Relaxed surfaces of NaCu3Ge4O12 (Im-3)

Miller indices refer to the conventional cell with roughly a = 7.2 Å. A slab's termination, or an adsorbate's site, needn't be the most stable one. Unless it was free, the lattice is the bulk crystal's, which may come from another functional.

A (110) slab (6 Cu, 8 Ge, 2 Na and 24 O atoms, net moment 3.9 μB), relaxed in RPBE with the first 16 atoms held:
40
Lattice="6.3661 0 0 -2.122 6.002 0 0 0 24.5717" pbc="T T F"
O 1.596 3.373 10.91
Ge 1.061 1.501 10.961
Cu 4.244 1.501 10.961
Cu 0 4.502 10.961
Ge 3.183 4.502 10.961
O -1.596 5.63 11.012
O -0.526 2.021 11.964
O 2.164 5.824 11.964
O 2.08 1.293 12.608
O 3.718 3.61 12.608
O -0.042 4.531 12.916
Na 0 0 13.56
Ge 3.183 0 13.56
Ge -1.061 3.001 13.56
Cu 2.122 3.001 13.56
O 4.286 1.471 14.204
O 1.716 0.488 7.362
O 4.356 4.222 7.362
O 4.133 1.579 7.689
Na 2.114 3.007 7.874
Cu -2.025 5.933 8.192
Ge 3.127 0.158 8.471
Ge 5.138 3.001 8.471
O 0.165 4.385 8.958
O 0.08 1.696 9.114
O 2.671 5.362 9.114
O 2.628 0.978 10.035
O 4.198 3.198 10.035
O 0.5 2.386 14.468
O 2.161 4.736 14.468
O 2.032 0.22 15.331
O 4.714 4.013 15.331
Ge 0.987 1.652 16.096
Ge 3.015 4.521 16.096
Cu 4.311 1.453 16.338
Cu -0.015 4.512 16.31
O 5.908 0.324 16.421
O 2.708 2.586 16.444
O -0.02 2.782 17.127
O 1.614 5.094 17.127

A (110) slab (6 Cu, 8 Ge, 2 Na and 24 O atoms, net moment 3.8 μB), relaxed in RPBE with the first 20 atoms held:
40
Lattice="6.3661 0 0 -2.122 6.002 0 0 0 24.5717" pbc="T T F"
O 1.716 0.488 6.112
O 4.356 4.222 6.112
O 4.133 1.579 6.439
Na 2.114 3.007 6.624
Cu -2.025 5.933 6.942
Ge 3.127 0.158 7.221
Ge 5.138 3.001 7.221
O 0.165 4.385 7.708
O 0.08 1.696 7.864
O 2.671 5.362 7.864
O 2.628 0.978 8.785
O 4.198 3.198 8.785
Ge 1.061 1.501 9.711
Cu 4.244 1.501 9.711
O 1.596 3.373 9.66
Cu 0 4.502 9.711
Ge 3.183 4.502 9.711
O -1.596 5.63 9.762
O -0.526 2.021 10.714
O 2.164 5.824 10.714
O 2.062 1.27 11.391
O 3.734 3.634 11.391
O -0.102 4.574 11.753
Ge 3.183 0.037 12.303
Cu 2.095 3.02 12.262
Ge 5.27 2.988 12.303
Na -2.114 5.996 12.303
O 4.291 1.467 13.002
O 0.476 2.401 13.22
O 2.139 4.753 13.22
O 1.988 0.253 14.14
O 4.669 4.043 14.14
Ge 0.942 1.683 14.86
Ge 2.971 4.553 14.86
Cu 4.263 1.487 15.136
Cu -0.07 4.551 15.076
O 5.856 0.361 15.225
O 2.659 2.622 15.219
O -0.068 2.83 15.881
O 1.554 5.123 15.881

A (110) slab (6 Cu, 8 Ge, 2 Na and 24 O atoms, net moment 3.9 μB), relaxed in RPBE with the first 20 atoms held:
40
Lattice="6.3661 0 0 -2.122 6.002 0 0 0 24.5717" pbc="T T F"
O -0.02 2.782 6.195
O 1.614 5.094 6.195
O 5.908 0.324 6.901
O 2.708 2.586 6.878
Cu 4.311 1.453 6.983
Cu -0.015 4.512 7.012
Ge 0.987 1.652 7.226
Ge 3.015 4.521 7.226
O 2.032 0.22 7.991
O 4.714 4.013 7.991
O 0.5 2.386 8.854
O 2.161 4.736 8.854
O 4.286 1.471 9.118
Na 0 0 9.762
Ge 3.183 0 9.762
Ge -1.061 3.001 9.762
Cu 2.122 3.001 9.762
O -0.042 4.531 10.406
O 2.08 1.293 10.714
O 3.718 3.61 10.714
O -0.493 2.015 11.373
O 2.18 5.795 11.373
Cu 4.23 1.511 12.267
Ge 1.045 1.508 12.389
O 1.605 3.367 12.392
Cu 0.021 4.487 12.415
Ge 3.171 4.514 12.389
O -1.617 5.645 12.414
O 2.64 0.974 13.266
O 4.206 3.188 13.266
O 0.087 1.708 14.227
O 2.663 5.351 14.227
O 0.186 4.37 14.39
Ge 3.131 0.17 14.842
Ge 5.127 2.993 14.842
Cu -2.023 5.932 15.126
Na 2.104 3.014 15.506
O 4.129 1.582 15.633
O 1.717 0.488 15.951
O 4.357 4.22 15.951

A (110) slab with O added as an adsorbate (6 Cu, 8 Ge, 2 Na and 25 O atoms, net moment 2 μB), relaxed in RPBE with the first 20 atoms held:
41
Lattice="6.3661 0 0 -2.122 6.002 0 0 0 24.5717" pbc="T T F"
O -0.02 2.782 6.195
O 1.614 5.094 6.195
O 5.908 0.324 6.901
O 2.708 2.586 6.878
Cu 4.311 1.453 6.983
Cu -0.015 4.512 7.012
Ge 0.987 1.652 7.226
Ge 3.015 4.521 7.226
O 2.032 0.22 7.991
O 4.714 4.013 7.991
O 0.5 2.386 8.854
O 2.161 4.736 8.854
O 4.286 1.471 9.118
Na 0 0 9.762
Ge 3.183 0 9.762
Ge -1.061 3.001 9.762
Cu 2.122 3.001 9.762
O -0.042 4.531 10.406
O 2.08 1.293 10.714
O 3.718 3.61 10.714
O -0.505 2.044 11.394
O 2.155 5.795 11.433
Ge 3.209 4.472 12.221
Cu 4.215 1.498 12.349
O -1.669 5.673 12.444
Ge 1.019 1.562 12.465
Cu 0.013 4.648 12.499
O 1.584 3.48 12.616
O 4.141 3.256 13.259
O 2.628 0.94 13.457
O -0.093 1.687 14.112
Ge 5.223 3.072 14.702
O -0.216 4.475 15.031
Ge 3.113 0.842 15.289
O 2.375 5.731 15.404
Cu -0.043 0.399 15.746
O 3.989 2.425 15.827
Na 1.822 3.601 16.12
O 1.673 1.088 16.276
O 3.992 5.398 17.573
O -1.442 5.352 18.405

A (110) slab with O added as an adsorbate (6 Cu, 8 Ge, 2 Na and 25 O atoms, net moment 3.9 μB), relaxed in RPBE with the first 20 atoms held:
41
Lattice="6.3661 0 0 -2.122 6.002 0 0 0 24.5717" pbc="T T F"
O 1.716 0.488 6.112
O 4.356 4.222 6.112
O 4.133 1.579 6.439
Na 2.114 3.007 6.624
Cu -2.025 5.933 6.942
Ge 3.127 0.158 7.221
Ge 5.138 3.001 7.221
O 0.165 4.385 7.708
O 0.08 1.696 7.864
O 2.671 5.362 7.864
O 2.628 0.978 8.785
O 4.198 3.198 8.785
Ge 1.061 1.501 9.711
Cu 4.244 1.501 9.711
O 1.596 3.373 9.66
Cu 0 4.502 9.711
Ge 3.183 4.502 9.711
O -1.596 5.63 9.762
O -0.526 2.021 10.714
O 2.164 5.824 10.714
O 2.054 1.281 11.415
O 3.695 3.664 11.408
O -0.028 4.548 11.722
Ge 3.208 0.003 12.259
Ge 5.288 3.026 12.253
Na 4.207 5.954 12.313
Cu 2.071 3.022 12.377
O 4.233 1.448 13.003
O 0.373 2.28 13.247
O 2.066 4.802 13.424
O 4.746 3.87 13.89
O 1.863 0.115 13.993
Cu 3.621 2.436 14.556
O 2.039 1.249 14.905
Ge 0.232 1.771 15.002
Cu -0.328 4.569 15.108
Ge 2.452 4.993 15.289
O 5.88 0.223 15.459
O 2.995 3.466 15.942
O -0.264 3.01 16.108
O 0.972 5.374 16.162

A (110) slab (6 Cu, 8 Ge, 2 Na and 24 O atoms, net moment 3.9 μB), relaxed in RPBE with the first 20 atoms held:
40
Lattice="6.3661 0 0 -2.122 6.002 0 0 0 24.5717" pbc="T T F"
O 1.716 0.488 6.112
O 4.356 4.222 6.112
O 4.133 1.579 6.439
Na 2.114 3.007 6.624
Cu -2.025 5.933 6.942
Ge 3.127 0.158 7.221
Ge 5.138 3.001 7.221
O 0.165 4.385 7.708
O 0.08 1.696 7.864
O 2.671 5.362 7.864
O 2.628 0.978 8.785
O 4.198 3.198 8.785
Ge 1.061 1.501 9.711
Cu 4.244 1.501 9.711
O 1.596 3.373 9.66
Cu 0 4.502 9.711
Ge 3.183 4.502 9.711
O -1.596 5.63 9.762
O -0.526 2.021 10.714
O 2.164 5.824 10.714
O 2.063 1.274 11.419
O 3.685 3.681 11.43
O -0.047 4.571 11.72
Ge 3.225 0.008 12.231
Ge 5.289 3.03 12.273
Na 4.26 5.943 12.305
Cu 2.076 3.006 12.415
O 4.194 1.456 13.005
O 0.392 2.267 13.201
O 1.934 4.807 13.485
O 4.749 3.895 13.898
O 1.578 0.327 14.401
Cu 3.745 2.387 14.678
Ge 0.341 1.533 14.901
Cu -0.356 4.586 15.157
Ge 2.358 4.983 15.356
O 5.322 0.563 15.504
O 0.14 2.946 15.93
O 3.1 3.516 15.974
O 0.879 5.374 16.257

A (110) slab with O2H added as an adsorbate (6 Cu, 8 Ge, 1 H, 2 Na and 26 O atoms, net moment 3 μB), relaxed in RPBE with the first 20 atoms held:
43
Lattice="6.3661 0 0 -2.122 6.002 0 0 0 24.5717" pbc="T T F"
O -0.02 2.782 6.195
O 1.614 5.094 6.195
O 5.908 0.324 6.901
O 2.708 2.586 6.878
Cu 4.311 1.453 6.983
Cu -0.015 4.512 7.012
Ge 0.987 1.652 7.226
Ge 3.015 4.521 7.226
O 2.032 0.22 7.991
O 4.714 4.013 7.991
O 0.5 2.386 8.854
O 2.161 4.736 8.854
O 4.286 1.471 9.118
Na 0 0 9.762
Ge 3.183 0 9.762
Ge -1.061 3.001 9.762
Cu 2.122 3.001 9.762
O -0.042 4.531 10.406
O 2.08 1.293 10.714
O 3.718 3.61 10.714
O -0.495 2.022 11.359
O 2.2 5.811 11.36
Cu 4.259 1.514 12.267
O 1.571 3.393 12.344
Cu -0.017 4.473 12.347
O -1.587 5.605 12.318
Ge 1.067 1.51 12.4
Ge 3.167 4.49 12.438
O 2.698 0.96 13.23
O 4.204 3.146 13.321
O 0.16 1.65 14.058
O 2.684 5.323 14.141
O 0 4.427 14.215
Ge 3.282 0.197 14.796
Ge 5.327 2.93 14.852
Cu -1.919 5.946 15.099
O 4.351 1.509 15.619
O 1.97 0.323 15.996
O 4.315 4.179 16.046
O 0.337 2.869 16.511
Na 2.608 2.518 16.757
H -1.424 4.257 16.809
O -0.013 3.462 17.638

A (110) slab with O2H added as an adsorbate (6 Cu, 8 Ge, 1 H, 2 Na and 26 O atoms, net moment 3 μB), relaxed in RPBE with the first 20 atoms held:
43
Lattice="6.3661 0 0 -2.122 6.002 0 0 0 24.5717" pbc="T T F"
O 1.716 0.488 6.112
O 4.356 4.222 6.112
O 4.133 1.579 6.439
Na 2.114 3.007 6.624
Cu -2.025 5.933 6.942
Ge 3.127 0.158 7.221
Ge 5.138 3.001 7.221
O 0.165 4.385 7.708
O 0.08 1.696 7.864
O 2.671 5.362 7.864
O 2.628 0.978 8.785
O 4.198 3.198 8.785
Ge 1.061 1.501 9.711
Cu 4.244 1.501 9.711
O 1.596 3.373 9.66
Cu 0 4.502 9.711
Ge 3.183 4.502 9.711
O -1.596 5.63 9.762
O -0.526 2.021 10.714
O 2.164 5.824 10.714
O 2.068 1.288 11.378
O 3.716 3.607 11.367
O -0.084 4.556 11.683
Cu 2.14 3.004 12.294
Ge 5.272 3.023 12.338
Ge 1.068 5.978 12.298
Na 0.012 0.02 12.451
O 4.329 1.464 12.94
O 0.515 2.458 13.221
O 2.236 4.663 13.261
O 2.209 0.218 13.942
O 4.742 4.029 14.011
Cu 4.076 0.915 14.843
Ge 0.781 1.931 14.978
Cu -0.044 4.671 14.994
O 6.021 0.55 15.141
Ge 3.072 4.267 15.063
O 2.543 2.477 15.176
O 1.593 5.226 15.799
O -0.016 3.144 16.026
O 3.988 4.511 16.732
H 5.075 3.035 17.096
O 4.181 3.31 17.47

A (110) slab with O2H added as an adsorbate (6 Cu, 8 Ge, 1 H, 2 Na and 26 O atoms, net moment 2.9 μB), relaxed in RPBE with the first 20 atoms held:
43
Lattice="6.3661 0 0 -2.122 6.002 0 0 0 24.5717" pbc="T T F"
O 1.716 0.488 6.112
O 4.356 4.222 6.112
O 4.133 1.579 6.439
Na 2.114 3.007 6.624
Cu -2.025 5.933 6.942
Ge 3.127 0.158 7.221
Ge 5.138 3.001 7.221
O 0.165 4.385 7.708
O 0.08 1.696 7.864
O 2.671 5.362 7.864
O 2.628 0.978 8.785
O 4.198 3.198 8.785
Ge 1.061 1.501 9.711
Cu 4.244 1.501 9.711
O 1.596 3.373 9.66
Cu 0 4.502 9.711
Ge 3.183 4.502 9.711
O -1.596 5.63 9.762
O -0.526 2.021 10.714
O 2.164 5.824 10.714
O 1.998 1.26 11.445
O 3.656 3.658 11.436
O -0.109 4.579 11.761
Ge 3.248 0.045 12.183
Na 0.037 0.07 12.316
Cu 1.979 3.012 12.314
Ge 5.176 2.993 12.397
O 4.214 1.417 13.009
O 1.895 4.74 13.335
O 0.373 2.352 13.37
O 4.636 4.159 14.001
Ge 3.012 4.461 14.75
O 1.608 0.503 15.116
Ge 0.82 2.109 15.15
O 2.406 2.959 15.475
Cu -0.667 4.644 15.757
O 3.07 5.846 15.819
Cu 3.403 0.432 15.946
O -0.387 2.782 16.223
O 0.193 5.531 17.396
H -0.051 3.08 17.943
O 0.922 4.666 18.267
O 0.034 3.666 18.754

A (110) slab with O2H added as an adsorbate (6 Cu, 8 Ge, 1 H, 2 Na and 26 O atoms, net moment 2.9 μB), relaxed in RPBE with the first 20 atoms held:
43
Lattice="6.3661 0 0 -2.122 6.002 0 0 0 24.5717" pbc="T T F"
O 1.716 0.488 6.112
O 4.356 4.222 6.112
O 4.133 1.579 6.439
Na 2.114 3.007 6.624
Cu -2.025 5.933 6.942
Ge 3.127 0.158 7.221
Ge 5.138 3.001 7.221
O 0.165 4.385 7.708
O 0.08 1.696 7.864
O 2.671 5.362 7.864
O 2.628 0.978 8.785
O 4.198 3.198 8.785
Ge 1.061 1.501 9.711
Cu 4.244 1.501 9.711
O 1.596 3.373 9.66
Cu 0 4.502 9.711
Ge 3.183 4.502 9.711
O -1.596 5.63 9.762
O -0.526 2.021 10.714
O 2.164 5.824 10.714
O 2.019 1.347 11.369
O 3.696 3.689 11.411
O -0.062 4.501 11.675
Ge 5.267 2.963 12.212
Na 0.051 0.034 12.316
Ge 3.174 0.12 12.351
Cu 2.086 3.047 12.418
O 4.281 1.582 12.945
O 2.117 4.811 13.343
O 0.343 2.559 13.469
O 2.022 0.343 13.765
O 4.489 4.559 14.252
Cu -0.256 4.992 15.033
Ge 2.908 5.071 14.996
Ge 0.26 2.092 15.265
O 5.287 0.884 15.513
Cu 3.368 1.421 15.868
O 1.306 5.491 15.894
O 1.535 1.317 16.207
O -0.229 3.526 16.181
O 3.164 3.464 16.213
H 1.593 3.638 17.301
O 2.563 3.627 17.513

A (110) slab (6 Cu, 8 Ge, 2 Na and 24 O atoms, net moment 3.9 μB), relaxed in RPBE with the first 20 atoms held:
40
Lattice="6.3661 0 0 -2.122 6.002 0 0 0 24.5717" pbc="T T F"
O 1.716 0.488 6.112
O 4.356 4.222 6.112
O 4.133 1.579 6.439
Na 2.114 3.007 6.624
Cu -2.025 5.933 6.942
Ge 3.127 0.158 7.221
Ge 5.138 3.001 7.221
O 0.165 4.385 7.708
O 0.08 1.696 7.864
O 2.671 5.362 7.864
O 2.628 0.978 8.785
O 4.198 3.198 8.785
Ge 1.061 1.501 9.711
Cu 4.244 1.501 9.711
O 1.596 3.373 9.66
Cu 0 4.502 9.711
Ge 3.183 4.502 9.711
O -1.596 5.63 9.762
O -0.526 2.021 10.714
O 2.164 5.824 10.714
O 2.003 1.283 11.413
O 3.726 3.631 11.399
O -0.122 4.578 11.718
Ge 5.305 2.985 12.198
Ge 3.149 0.018 12.298
Cu 2.085 3.004 12.334
Na 0.027 0.053 12.503
O 4.333 1.549 12.962
O 2.178 4.73 13.235
O 0.363 2.613 13.393
O 2.278 0.384 13.961
O 4.513 4.433 14.405
Cu 4.043 1.071 14.869
Ge 2.799 4.412 14.944
Ge 0.484 2.343 15.245
Cu -0.19 5.002 15.202
O 2.317 2.705 15.39
O 5.924 0.894 15.552
O 1.603 5.416 15.914
O -0.292 3.558 16.299
